Relaxed surfaces of Ta2Ge (I4/mcm)

Miller indices refer to the conventional cell with roughly a = 6.3 Å, c = 5.2 Å. A slab's termination, or an adsorbate's site, needn't be the most stable one. Unless it was free, the lattice is the bulk crystal's, which may come from another functional.

A (112) slab (10 Ge and 20 Ta atoms), relaxed in r2SCAN:
30
Lattice="5.1019 0 0 0 8.7591 0 0 0 25.327" pbc="T T F"
Ge 2.174 4.436 7.853
Ge 2.174 8.703 7.853
Ta 0.787 2.19 7.995
Ta 4.799 5.176 8.399
Ta 4.799 7.963 8.399
Ta 3.354 2.19 8.938
Ta 2.05 6.569 9.554
Ta 0.842 0.732 10.391
Ta 0.842 3.647 10.391
Ge 3.344 4.398 10.416
Ge 3.344 8.741 10.416
Ta 4.759 6.569 11.147
Ta 3.358 2.19 11.969
Ge 4.698 0.002 12.663
Ge 4.698 4.377 12.663
Ta 2.147 5.188 12.663
Ta 2.147 7.951 12.663
Ta 0.937 2.19 13.358
Ta 4.638 6.569 14.18
Ta 3.453 0.732 14.936
Ta 3.453 3.647 14.936
Ge 0.951 4.398 14.911
Ge 0.951 8.741 14.911
Ta 2.245 6.569 15.773
Ta 0.941 2.19 16.389
Ta 4.598 5.176 16.928
Ta 4.598 7.963 16.928
Ta 3.508 2.19 17.332
Ge 2.121 4.436 17.474
Ge 2.121 8.703 17.474

A (101) slab (8 Ge and 16 Ta atoms), relaxed in r2SCAN:
24
Lattice="5.1019 0 0 -1.3424 4.9221 0 0 0 29.6087" pbc="T T F"
Ge 0.864 3.284 7.438
Ta 3.462 2.777 7.747
Ta 0.752 0.521 8.38
Ta 3.419 0.022 9.368
Ge 2.037 2.32 9.812
Ta -0.455 3.051 10.141
Ta 0.823 0.6 11.463
Ge 3.384 1.309 11.766
Ta 2.028 3.589 12.172
Ta -0.402 2.94 13.444
Ge 4.696 0.297 13.816
Ta 2.157 1.014 14.145
Ta 2.138 3.499 15.464
Ge -0.401 4.216 15.793
Ta -0.405 1.573 16.164
Ta 2.267 0.924 17.437
Ge 0.911 3.204 17.842
Ta 3.472 3.913 18.146
Ta -0.352 1.463 19.468
Ge 2.258 2.193 19.797
Ta 0.876 4.491 20.241
Ta 3.542 3.992 21.229
Ta 0.833 1.736 21.862
Ge 3.431 1.229 22.17

A (211) slab (10 Ge and 20 Ta atoms), relaxed in r2SCAN:
30
Lattice="5.1019 0 0 -1.0747 8.0375 0 0 0 25.9168" pbc="T T F"
Ge 2.077 5.332 7.239
Ta 0.701 0.671 8.008
Ge 0.665 3.338 8.129
Ta 3.2 3.005 8.237
Ta -0.565 5.737 8.196
Ta 2.059 7.601 8.506
Ge 4.358 1.478 9.961
Ta 1.97 5.051 10.028
Ta 1.768 1.957 10.481
Ta -0.598 7.161 10.501
Ta 4.451 3.938 10.819
Ge 1.969 7.609 11.137
Ge 0.686 5.686 12.363
Ta 4.458 1.37 12.594
Ta 1.887 3.369 12.873
Ta 3.215 6.177 13.044
Ta 1.718 0.139 13.323
Ge 4.416 3.86 13.554
Ge 3.132 1.937 14.78
Ta 0.651 5.608 15.098
Ta 0.598 2.385 15.416
Ta 3.334 7.588 15.435
Ta 3.132 4.494 15.888
Ge 1.818 0.03 15.956
Ta 3.043 1.944 17.411
Ta 0.565 3.809 17.721
Ta 1.902 6.541 17.68
Ge -0.665 6.208 17.788
Ta 0.374 0.837 17.908
Ge 3.025 4.214 18.678

A (111) slab (28 Ge and 56 Ta atoms), relaxed in r2SCAN:
84
Lattice="8.7591 0 0 0 13.6492 0 0 0 26.6559" pbc="T T F"
Ta 5.293 12.531 7.729
Ta 7.845 12.531 7.729
Ge 4.418 9.899 7.964
Ge 8.721 9.899 7.964
Ge 0.039 2.927 8.073
Ge 4.34 2.927 8.073
Ta 6.569 1.513 8.188
Ta 2.19 8.614 8.522
Ta 2.19 11.467 8.663
Ta 6.569 4.392 8.792
Ta 0.697 0.629 9.171
Ta 3.682 0.629 9.171
Ta 5.138 7.682 9.236
Ta 8 7.682 9.236
Ge 0.155 5.13 9.55
Ge 4.225 5.13 9.55
Ta 6.569 10.323 9.574
Ta 2.19 3.332 9.76
Ge 4.412 11.819 10.027
Ge 8.727 11.819 10.027
Ta 2.19 6.579 10.326
Ta 6.569 13.418 10.291
Ta 5.166 2.736 10.756
Ta 7.973 2.736 10.756
Ta 0.745 9.456 10.773
Ta 3.635 9.456 10.773
Ta 6.569 5.455 11.36
Ta 2.19 12.368 11.431
Ge 4.394 0.241 11.668
Ge 8.744 0.241 11.668
Ge 4.423 6.983 11.677
Ge 8.716 6.983 11.677
Ta 2.19 1.735 11.873
Ta 6.569 8.588 11.863
Ta 0.779 4.603 12.412
Ta 3.6 4.603 12.412
Ta 5.181 11.438 12.521
Ta 7.958 11.438 12.521
Ta 6.569 0.716 13.145
Ta 2.19 7.509 13.113
Ge 4.383 2.234 13.321
Ge 8.755 2.234 13.321
Ge 0.004 9.005 13.335
Ge 4.376 9.005 13.335
Ta 6.569 3.73 13.543
Ta 2.19 10.523 13.511
Ta 0.801 13.45 14.135
Ta 3.579 13.45 14.135
Ta 5.159 6.636 14.244
Ta 7.98 6.636 14.244
Ta 2.19 2.651 14.793
Ta 6.569 9.504 14.783
Ge 0.043 4.256 14.978
Ge 4.336 4.256 14.978
Ge 0.015 10.998 14.988
Ge 4.365 10.998 14.988
Ta 6.569 12.521 15.225
Ta 2.19 5.784 15.296
Ta 5.124 1.783 15.883
Ta 8.014 1.783 15.883
Ta 0.786 8.503 15.899
Ta 3.593 8.503 15.899
Ta 6.569 4.66 16.33
Ta 2.19 11.47 16.365
Ge 0.032 13.069 16.629
Ge 4.347 13.069 16.629
Ta 6.569 7.907 16.896
Ta 2.19 0.916 17.082
Ge 4.534 6.109 17.106
Ge 8.604 6.109 17.106
Ta 0.759 3.557 17.42
Ta 3.621 3.557 17.42
Ta 5.077 10.609 17.484
Ta 8.062 10.609 17.484
Ta 2.19 6.847 17.864
Ta 6.569 13.421 17.993
Ta 6.569 2.625 18.134
Ta 2.19 9.726 18.468
Ge 4.419 8.312 18.583
Ge 8.72 8.312 18.583
Ge 0.038 1.34 18.692
Ge 4.341 1.34 18.692
Ta 0.914 12.357 18.927
Ta 3.466 12.357 18.927
